SrPbWMoO8 (I-4)

This crystal was modelled from Ba2WMoO8 (I-4; itself a constructed crystal) by replacing 50% of the Ba by Sr in an ordered pattern, then replacing Ba by Pb.

Method
We optimised the atoms and lattice with plane-wave HSE06 in our DFT code, keeping the symmetry. We then ran the hybrid DD-RSH-CAM+SOC (our DFT code) on the result. For comparison we relaxed it with r2SCAN (our DFT code).

Computing times, on virtual CPUs of a shared AMD EPYC server
Method | k-points | One run
HSE06 (our DFT code) | 4×4×4 | 82 s on 2 CPUs
r2SCAN (our DFT code) | 5×5×5 | 54 s on 1 CPU
mBJ (VASP) | 5×5×5 | not given
DD-RSH-CAM+SOC (our DFT code) | 3×3×3 | 8.2 min on 2 CPUs
HSE06+BSE (VASP) | 5×5×5 | not given
One run is the wall time to compute the 12-atom cell from scratch, at fixed geometry with those k-points, plus any analysis of its bands, orbitals and charges, which differs between methods. One run of DD-RSH-CAM+SOC (our DFT code) leaves out the run for its permittivity. Semilocal runs correct the energies, forces and stresses of HSE06 (our DFT code) for a coarse k-mesh, and a single run's time leaves them out. The time of a method with +BSE in its name includes its semilocal bands and screening, but not the run whose gap it borrows.

DD-RSH-CAM is a range-separated dielectric-dependent hybrid on PBE, with full exact exchange at short range and a share 1/ε∞ at long range. Its range is here the published mean, and isn't fitted. By the cell's electronic permittivity in r2SCAN, 1/ε∞ is 25.3%.

Properties
Property | HSE06 | r2SCAN | DD-RSH-CAM+SOC
Band gap (eV) | 4.46 | 3.41 | 5.38
Formation energy (eV/atom) | −2.231 | −2.432 | n/a
Volume per atom (Å³) | 15.01 | 14.84 | n/a
Harmonic-mean electron mass (m_e) | n/a | 1.521 | n/a
Harmonic-mean hole mass (m_e) | n/a | 2.07 | n/a

In HSE06 the gap is indirect. mBJ in the program VASP disagrees on the harmonic-mean electron mass, giving 1.937 m_e. Excitons were added by the Bethe-Salpeter equation (HSE06+BSE, in VASP), on PBEsol bands moved rigidly to the gap of HSE06. In tests, such excitons' binding energies lay up to 35% above those of published calculations. The ions are held still. In a polar crystal their screening weakens the real binding, at times severalfold if it is well under 1 eV. The equation's k-mesh and limited bands can put its refractive index 5% off, or 10% near the absorption edge. HSE06's gap is often 1 to 3 eV too narrow in a wide-gap crystal, and about 1 eV in a thin film, which puts the excitons too low by as much, and an index up to 15% too high. In HSE06+BSE, the lowest direct exciton's binding energy is 1.12 eV, the lowest bright exciton's energy is 3.73 eV and the mean refractive index at 589 nm is 2.23. The binding energy counts from the smallest direct gap, and that exciton is dark or weak.

Stability
At 0 K, HSE06 finds no imaginary vibration at the zone centre.

Structure
The crystal is tetragonal (I-4). Its primitive cell in POSCAR format:
SrPbWMoO8
1.0
0 -5.459 0
-5.459 0 0
2.7295 -2.7295 -6.0456
O Mo Sr Pb W
8 1 1 1 1
Direct
0.9649 0.9014 0.3378
0.4364 0.9649 0.6622
0.6973 0.4364 0.3378
0.9014 0.6973 0.6622
0.5575 0.8156 0.1607
0.3451 0.5575 0.8393
0.2818 0.3451 0.1607
0.8156 0.2818 0.8393
0.75 0.75 0.5
0 0 0
0.25 0.25 0.5
0.5 0.5 0

Sr has 8 O at 2.61 to 2.63 Å; Mo has 4 O at 1.76 Å; Pb has 8 O at 2.62 to 2.66 Å.